Relaxed structures: Fm-3m Ag(111) on I4/mmm Tb2O2Te(101)

14 cells of Ag(111) on 4 of Tb2O2Te(101), with [2-31] along [010]; the film is strained by +2.6% and −1.4% in the plane and −0.2% along its normal. The learned potential PET-MAD placed the film on the substrate, for up to three pairs of terminations. DFT then relaxed up to 6 Å on each side of the interface, with the rest of the substrate held and the rest of the film rigid, and the same atoms of each slab alone.

The interface (Ag70O48Tb48Te24), relaxed in r2SCAN+rVV10:
190
Lattice="-7.8342 0 0 0 -13.0383 0 0 0 46.08" pbc="T T F"
Tb -7.833 -11.465 6.741
Tb -3.916 -11.465 6.741
O -5.875 -10.513 6.745
O -1.958 -10.513 6.745
Tb -5.875 -4.946 6.741
Tb -1.957 -4.946 6.741
O -3.917 -3.994 6.745
O 0 -3.994 6.745
Te -3.92 -7.281 7.711
Te -0.003 -7.281 7.711
Te -5.879 -0.761 7.711
Te -1.962 -0.761 7.711
O -3.917 -10.755 8.712
O 0 -10.755 8.712
O -5.875 -4.236 8.712
O -1.958 -4.236 8.712
Tb -5.876 -9.713 8.901
Tb -1.959 -9.713 8.901
Tb -3.917 -3.194 8.901
Tb 0 -3.194 8.901
Tb -3.917 -12.387 10.248
Tb 0 -12.387 10.248
Tb -5.875 -5.868 10.248
Tb -1.958 -5.868 10.248
O -5.875 -11.3 10.52
O -1.958 -11.3 10.52
O -3.917 -4.78 10.52
O 0 -4.78 10.52
Te -3.917 -8.331 11.444
Te 0 -8.331 11.444
Te -5.876 -1.812 11.444
Te -1.958 -1.812 11.444
O -3.917 -11.885 12.378
O 0 -11.885 12.378
O -5.876 -5.366 12.378
O -1.958 -5.366 12.378
Tb -5.876 -10.839 12.707
Tb -1.958 -10.839 12.707
Tb -3.917 -4.32 12.707
Tb 0 -4.32 12.707
Tb -5.876 -7 13.916
Tb -1.958 -7 13.916
Tb -3.917 -0.481 13.916
Tb 0 -0.481 13.916
O -5.876 -12.473 14.246
O -1.958 -12.473 14.246
O -3.917 -5.954 14.246
O 0 -5.954 14.246
Te -3.917 -9.508 15.18
Te 0 -9.508 15.18
Te -5.876 -2.989 15.18
Te -1.958 -2.989 15.18
O -5.876 -6.543 16.114
O -1.958 -6.543 16.114
O -3.917 -0.023 16.114
O 0 -0.023 16.114
Tb -5.876 -12.016 16.443
Tb -1.958 -12.016 16.443
Tb -3.917 -5.497 16.443
Tb 0 -5.497 16.443
Tb -5.876 -8.177 17.652
Tb -1.958 -8.177 17.652
Tb -3.917 -1.658 17.652
Tb 0 -1.658 17.652
O -3.917 -7.131 17.982
O 0 -7.131 17.982
O -5.876 -0.612 17.982
O -1.958 -0.612 17.982
Te -3.917 -10.685 18.916
Te 0 -10.685 18.916
Te -5.876 -4.166 18.916
Te -1.958 -4.166 18.916
O -5.876 -7.719 19.85
O -1.958 -7.719 19.85
O -3.917 -1.2 19.85
O 0 -1.2 19.85
Tb -3.917 -6.674 20.179
Tb 0 -6.674 20.179
Tb -5.876 -0.154 20.179
Tb -1.958 -0.154 20.179
Tb -5.876 -9.354 21.389
Tb -1.958 -9.354 21.389
Tb -3.917 -2.834 21.389
Tb 0 -2.834 21.389
O -3.917 -8.308 21.718
O 0 -8.308 21.718
O -5.876 -1.789 21.718
O -1.958 -1.789 21.718
Te -3.923 -11.849 22.635
Te -1.952 -5.321 22.611
Te -0.005 -11.862 22.687
Te -5.869 -5.352 22.774
O -1.963 -8.879 23.565
O -5.879 -8.847 23.586
O -3.914 -2.362 23.579
O -7.828 -2.347 23.589
Tb -3.903 -7.794 23.863
Tb -0.02 -7.796 23.864
Tb -5.863 -1.282 23.877
Tb -1.963 -1.276 23.864
Tb -5.879 -10.483 25.19
Tb -1.971 -10.492 25.2
Tb -7.829 -3.953 25.233
Tb -3.901 -3.953 25.242
O -3.918 -9.422 25.368
O -0.015 -9.429 25.367
O -5.862 -2.906 25.402
O -1.952 -2.901 25.377
Te -3.914 -12.888 26.417
Te -1.974 -6.399 26.37
Te -7.801 -12.836 26.546
Te -5.904 -6.3 26.822
O -1.979 -9.781 27.33
O -5.882 -9.748 27.273
O -3.883 -3.183 27.348
O -0.002 -3.174 27.318
Tb -3.934 -8.755 27.421
Tb -0.009 -8.776 27.416
Tb -5.866 -2.204 27.443
Tb -1.939 -2.154 27.403
Ag -7.78 -12.515 29.676
Ag -2.145 -10.574 29.808
Ag -4.949 -11.532 29.904
Ag -6.652 -6.89 29.853
Ag -3.875 -5.995 29.886
Ag -1.085 -5.021 29.88
Ag -1.64 -7.787 30.037
Ag -3.385 -3.181 29.979
Ag -2.78 -0.356 29.962
Ag -6.122 -4.107 30.07
Ag -0.498 -2.243 30.114
Ag -7.186 -9.723 30.175
Ag -5.563 -1.249 30.232
Ag -4.439 -8.749 30.279
Ag -1.518 -12.209 32.212
Ag -6.58 -11.362 32.311
Ag -3.768 -10.412 32.345
Ag -0.419 -6.624 32.294
Ag -5.471 -5.74 32.305
Ag -2.688 -4.776 32.277
Ag -2.174 -1.975 32.336
Ag -1.052 -9.437 32.355
Ag -6.095 -8.498 32.436
Ag -3.226 -7.533 32.407
Ag -7.756 -3.868 32.364
Ag -4.941 -2.94 32.389
Ag -7.22 -1.046 32.408
Ag -4.326 -0.103 32.393
Ag -6.012 -12.883 34.687
Ag -3.214 -11.951 34.687
Ag -0.416 -11.02 34.687
Ag -5.452 -10.089 34.687
Ag -2.654 -9.157 34.687
Ag -7.691 -8.226 34.687
Ag -4.893 -7.295 34.687
Ag -2.095 -6.363 34.687
Ag -7.131 -5.432 34.687
Ag -4.333 -4.501 34.687
Ag -1.535 -3.569 34.687
Ag -6.571 -2.638 34.687
Ag -3.774 -1.707 34.687
Ag -0.976 -0.775 34.687
Ag -7.651 -12.596 37.017
Ag -4.853 -11.665 37.017
Ag -2.055 -10.734 37.017
Ag -7.092 -9.803 37.017
Ag -4.294 -8.871 37.017
Ag -1.496 -7.94 37.017
Ag -6.532 -7.009 37.017
Ag -3.734 -6.077 37.017
Ag -0.936 -5.146 37.017
Ag -5.973 -4.215 37.017
Ag -3.175 -3.283 37.017
Ag -0.377 -2.352 37.017
Ag -5.413 -1.421 37.017
Ag -2.615 -0.489 37.017
Ag -1.462 -12.31 39.365
Ag -6.498 -11.379 39.365
Ag -3.7 -10.448 39.365
Ag -0.902 -9.516 39.365
Ag -5.939 -8.585 39.365
Ag -3.141 -7.654 39.365
Ag -0.343 -6.723 39.365
Ag -5.379 -5.791 39.365
Ag -2.581 -4.86 39.365
Ag -7.617 -3.929 39.365
Ag -4.819 -2.997 39.365
Ag -2.022 -2.066 39.365
Ag -7.058 -1.135 39.365
Ag -4.26 -0.203 39.365

The strained slab of Fm-3m Ag(111) alone (Ag70), relaxed in r2SCAN+rVV10:
70
Lattice="-7.8342 0 0 0 -13.0383 0 0 0 22.4" pbc="T T F"
Ag -7.767 -12.512 6.519
Ag -4.966 -11.582 6.52
Ag -2.171 -10.651 6.521
Ag -7.209 -9.717 6.522
Ag -4.413 -8.785 6.524
Ag -1.613 -7.857 6.523
Ag -6.65 -6.924 6.522
Ag -3.849 -5.992 6.521
Ag -1.052 -5.062 6.521
Ag -6.089 -4.13 6.521
Ag -3.291 -3.198 6.523
Ag -0.494 -2.268 6.522
Ag -5.532 -1.336 6.522
Ag -2.731 -0.406 6.521
Ag -1.571 -12.23 8.871
Ag -6.608 -11.3 8.869
Ag -3.814 -10.366 8.87
Ag -1.018 -9.435 8.871
Ag -6.056 -8.506 8.871
Ag -3.254 -7.572 8.871
Ag -0.454 -6.642 8.871
Ag -5.49 -5.712 8.869
Ag -2.693 -4.779 8.87
Ag -7.731 -3.848 8.871
Ag -4.935 -2.918 8.871
Ag -2.138 -1.984 8.871
Ag -7.173 -1.055 8.871
Ag -4.372 -0.123 8.871
Ag -6.012 -12.88 11.203
Ag -3.214 -11.949 11.203
Ag -0.416 -11.018 11.203
Ag -5.452 -10.086 11.203
Ag -2.654 -9.155 11.203
Ag -7.691 -8.224 11.203
Ag -4.893 -7.292 11.203
Ag -2.095 -6.361 11.203
Ag -7.131 -5.43 11.203
Ag -4.333 -4.498 11.203
Ag -1.535 -3.567 11.203
Ag -6.571 -2.636 11.203
Ag -3.774 -1.704 11.203
Ag -0.976 -0.773 11.203
Ag -7.651 -12.594 13.533
Ag -4.853 -11.663 13.533
Ag -2.055 -10.732 13.533
Ag -7.092 -9.8 13.533
Ag -4.294 -8.869 13.533
Ag -1.496 -7.938 13.533
Ag -6.532 -7.006 13.533
Ag -3.734 -6.075 13.533
Ag -0.936 -5.144 13.533
Ag -5.973 -4.212 13.533
Ag -3.175 -3.281 13.533
Ag -0.377 -2.35 13.533
Ag -5.413 -1.418 13.533
Ag -2.615 -0.487 13.533
Ag -1.462 -12.308 15.881
Ag -6.498 -11.377 15.881
Ag -3.7 -10.446 15.881
Ag -0.902 -9.514 15.881
Ag -5.939 -8.583 15.881
Ag -3.141 -7.652 15.881
Ag -0.343 -6.72 15.881
Ag -5.379 -5.789 15.881
Ag -2.581 -4.858 15.881
Ag -7.617 -3.926 15.881
Ag -4.819 -2.995 15.881
Ag -2.022 -2.064 15.881
Ag -7.058 -1.132 15.881
Ag -4.26 -0.201 15.881
